Relaxed surfaces of TlBa2RhNb2O9 (P-3m1)

Miller indices refer to the conventional cell with roughly a = 5.7 Å, c = 7.0 Å. A slab's termination, or an adsorbate's site, needn't be the most stable one. Unless it was free, the lattice is the bulk crystal's, which may come from another functional.

A (10-12) slab (6 Ba, 6 Nb, 27 O, 3 Rh and 3 Tl atoms), relaxed in RPBE:
45
Lattice="5.8264 0 0 0 12.3426 0 0 0 24.5154" pbc="T T F"
O 2.845 10.861 7.225
O 2.85 5.532 8.458
Ba 5.756 5.516 8.482
Nb 2.848 11.969 8.622
Tl 2.844 8.329 8.718
O 1.307 0.667 8.84
O 4.393 0.664 8.837
Rh 5.761 2.038 9.413
O 5.764 8.159 9.394
O 1.385 3.468 9.732
O 4.307 3.465 9.731
Nb 2.846 4.682 10.128
O 2.849 10.884 10.226
Ba 5.761 10.947 10.429
O 1.361 6.169 10.755
O 4.34 6.169 10.754
O 5.761 1.286 11.242
Nb 5.761 7.555 11.167
Ba 2.848 1.457 11.517
O 1.342 8.871 11.826
O 4.356 8.871 11.825
O 2.849 4.091 12.258
Tl 5.76 4.091 12.258
Rh 2.849 10.263 12.258
O 1.342 11.655 12.69
O 4.356 11.655 12.691
Ba 2.848 6.726 12.998
Nb 5.761 0.628 13.349
O 5.761 6.897 13.274
O 1.361 2.014 13.76
O 4.34 2.014 13.761
Ba 5.761 9.578 14.087
O 2.849 9.642 14.289
Nb 2.846 3.501 14.387
O 1.385 4.715 14.784
O 4.307 4.718 14.784
O 5.764 0.024 15.121
Rh 5.761 6.145 15.102
O 1.307 7.515 15.676
O 4.393 7.519 15.679
Tl 2.844 12.197 15.797
Nb 2.848 8.557 15.893
Ba 5.756 2.667 16.033
O 2.85 2.651 16.058
O 2.845 9.664 17.29

A (10-12) slab with H added as an adsorbate (6 Ba, 1 H, 6 Nb, 27 O, 3 Rh and 3 Tl atoms, net moment 1 μB), relaxed in RPBE with the first 29 atoms held:
46
Lattice="5.8264 0 0 0 12.3426 0 0 0 24.5154" pbc="T T F"
O 2.845 10.861 5.975
O 2.85 5.532 7.208
Ba 5.756 5.516 7.232
Nb 2.848 11.969 7.372
Tl 2.844 8.329 7.468
O 1.307 0.667 7.59
O 4.393 0.664 7.587
O 5.764 8.159 8.144
Rh 5.761 2.038 8.163
O 1.385 3.468 8.482
O 4.307 3.465 8.481
Nb 2.846 4.682 8.878
O 2.849 10.884 8.976
Ba 5.761 10.947 9.179
O 1.361 6.169 9.505
O 4.34 6.169 9.504
Nb 5.761 7.555 9.917
O 5.761 1.286 9.992
Ba 2.848 1.457 10.267
O 1.342 8.871 10.576
O 4.356 8.871 10.575
O 2.849 4.091 11.008
Tl 5.76 4.091 11.008
Rh 2.849 10.263 11.008
O 1.342 11.655 11.44
O 4.356 11.655 11.441
Ba 2.848 6.726 11.748
O 5.761 6.897 12.024
Nb 5.761 0.628 12.099
O 1.398 2.031 12.548
O 4.298 2.028 12.548
Ba 5.761 9.448 12.846
Nb 2.849 3.543 12.967
O 2.847 9.565 13.065
O 1.435 4.68 13.531
O 4.268 4.676 13.53
O 5.763 0.056 13.864
Rh 5.761 6.055 14.038
O 1.315 7.461 14.584
O 4.372 7.452 14.578
Nb 2.847 8.508 14.712
Tl 2.849 12.002 14.669
Ba 5.763 2.694 14.766
O 2.849 2.738 15.068
H 2.85 3.545 15.611
O 2.853 9.729 16.044

A (10-12) slab with H added as an adsorbate (6 Ba, 1 H, 6 Nb, 27 O, 3 Rh and 3 Tl atoms, net moment 1 μB), relaxed in RPBE with the first 29 atoms held:
46
Lattice="5.8264 0 0 0 12.3426 0 0 0 24.5154" pbc="T T F"
O 2.845 10.861 5.975
O 2.85 5.532 7.208
Ba 5.756 5.516 7.232
Nb 2.848 11.969 7.372
Tl 2.844 8.329 7.468
O 1.307 0.667 7.59
O 4.393 0.664 7.587
O 5.764 8.159 8.144
Rh 5.761 2.038 8.163
O 1.385 3.468 8.482
O 4.307 3.465 8.481
Nb 2.846 4.682 8.878
O 2.849 10.884 8.976
Ba 5.761 10.947 9.179
O 1.361 6.169 9.505
O 4.34 6.169 9.504
Nb 5.761 7.555 9.917
O 5.761 1.286 9.992
Ba 2.848 1.457 10.267
O 1.342 8.871 10.576
O 4.356 8.871 10.575
O 2.849 4.091 11.008
Tl 5.76 4.091 11.008
Rh 2.849 10.263 11.008
O 1.342 11.655 11.44
O 4.356 11.655 11.441
Ba 2.848 6.726 11.748
O 5.761 6.897 12.024
Nb 5.761 0.628 12.099
O 1.366 1.994 12.517
O 4.331 1.992 12.518
Ba 5.767 9.497 12.792
Nb 2.849 3.516 13.147
O 2.854 9.494 13.191
O 1.406 4.695 13.582
O 4.299 4.685 13.582
O 5.762 0.006 13.866
Rh 5.761 6.056 14.052
Tl 2.845 0.058 14.28
O 4.334 7.434 14.651
O 1.343 7.458 14.653
O 2.846 2.598 14.816
Ba 5.762 2.72 14.799
Nb 2.851 8.472 14.788
O 2.828 9.592 16.415
H 3.571 9.671 17.03

A (10-12) slab with H added as an adsorbate (6 Ba, 1 H, 6 Nb, 27 O, 3 Rh and 3 Tl atoms, net moment 1 μB), relaxed in RPBE with the first 29 atoms held:
46
Lattice="5.8264 0 0 0 12.3426 0 0 0 24.5154" pbc="T T F"
O 2.845 10.861 5.975
O 2.85 5.532 7.208
Ba 5.756 5.516 7.232
Nb 2.848 11.969 7.372
Tl 2.844 8.329 7.468
O 1.307 0.667 7.59
O 4.393 0.664 7.587
O 5.764 8.159 8.144
Rh 5.761 2.038 8.163
O 1.385 3.468 8.482
O 4.307 3.465 8.481
Nb 2.846 4.682 8.878
O 2.849 10.884 8.976
Ba 5.761 10.947 9.179
O 1.361 6.169 9.505
O 4.34 6.169 9.504
Nb 5.761 7.555 9.917
O 5.761 1.286 9.992
Ba 2.848 1.457 10.267
O 1.342 8.871 10.576
O 4.356 8.871 10.575
O 2.849 4.091 11.008
Tl 5.76 4.091 11.008
Rh 2.849 10.263 11.008
O 1.342 11.655 11.44
O 4.356 11.655 11.441
Ba 2.848 6.726 11.748
O 5.761 6.897 12.024
Nb 5.761 0.628 12.099
O 1.364 2.021 12.492
O 4.335 2.02 12.491
Ba 5.762 9.501 12.852
O 2.85 9.575 13.042
Nb 2.846 3.475 13.129
O 1.385 4.706 13.512
O 4.31 4.708 13.51
O 5.762 0.024 13.858
Rh 5.761 6.064 14.026
O 1.312 7.464 14.519
O 4.386 7.463 14.522
Tl 2.845 12.173 14.563
Nb 2.849 8.515 14.687
O 2.851 2.637 14.799
Ba 5.757 2.758 14.839
H 5.761 5.516 15.507
O 2.847 9.678 16.037
